Relaxed crystal structures

Sr3ScRhO6 (R-3c), relaxed in r2SCAN:
{"group": "R-3c", "cell": {"a": 9.681, "c": 11.035}, "sites": [["Sr", "18e", 0.3696, 0, 0.25], ["Sc", "6a", 0, 0, 0.25], ["Rh", "6b", 0, 0, 0], ["O", "36f", 0.0205, 0.1733, 0.381]]}

ScRhO3 (R-3), relaxed in r2SCAN:
{"group": "R-3", "cell": {"a": 5.296, "c": 13.755}, "sites": [["Sc", "6c", 0, 0, 0.3592], ["Rh", "6c", 0, 0, 0.1574], ["O", "18f", 0.3056, 0.0053, 0.248]]}

ScRhO3 (R3c), relaxed in r2SCAN:
{"group": "R3c", "cell": {"a": 5.2, "c": 14.195}, "sites": [["Sc", "6a", 0, 0, 0.292], ["Rh", "6a", 0, 0, -0.0094], ["O", "18b", 0.0341, 0.3573, 0.0637]]}

Rh2O3 (R-3c), relaxed in r2SCAN:
{"group": "R-3c", "cell": {"a": 5.138, "c": 13.89}, "sites": [["Rh", "12c", 0, 0, 0.349], ["O", "18e", 0.2998, 0, 0.25]]}

Rh2O3 (Pbcn), relaxed in r2SCAN:
{"group": "Pbcn", "cell": {"a": 7.265, "b": 5.182, "c": 5.391}, "sites": [["Rh", "8d", 0.1063, 0.7498, 0.0309], ["O", "8d", 0.8488, 0.6061, 0.113], ["O", "4c", 0, 0.0511, 0.25]]}

ScRh3O6 (R3), relaxed in r2SCAN:
{"group": "R3", "cell": {"a": 5.162, "c": 14.123}, "sites": [["Sc", "3a", 0, 0, 0.354], ["Rh", "3a", 0, 0, 0.1563], ["Rh", "3a", 0, 0, 0.6493], ["Rh", "3a", 0, 0, 0.845], ["O", "9b", 0.3096, 0.0049, 0.2487], ["O", "9b", 0.6966, -0.0072, 0.751]]}

Rh2O3 (R-3c), relaxed in HSEsol:
{"group": "R-3c", "cell": {"a": 5.062, "c": 13.72}, "sites": [["Rh", "12c", 0, 0, 0.3482], ["O", "18e", 0.2999, 0, 0.25]]}

Rh2O3 (Pbca), relaxed in r2SCAN:
{"group": "Pbca", "cell": {"a": 5.16, "b": 5.453, "c": 14.74}, "sites": [["Rh", "8c", 0.0008, 0.1795, 0.0758], ["Rh", "8c", 0.0008, 0.2501, 0.3217], ["O", "8c", 0.143, 0.1108, 0.2028], ["O", "8c", 0.1509, 0.6588, 0.5522], ["O", "8c", 0.1994, 0.5329, 0.8756]]}
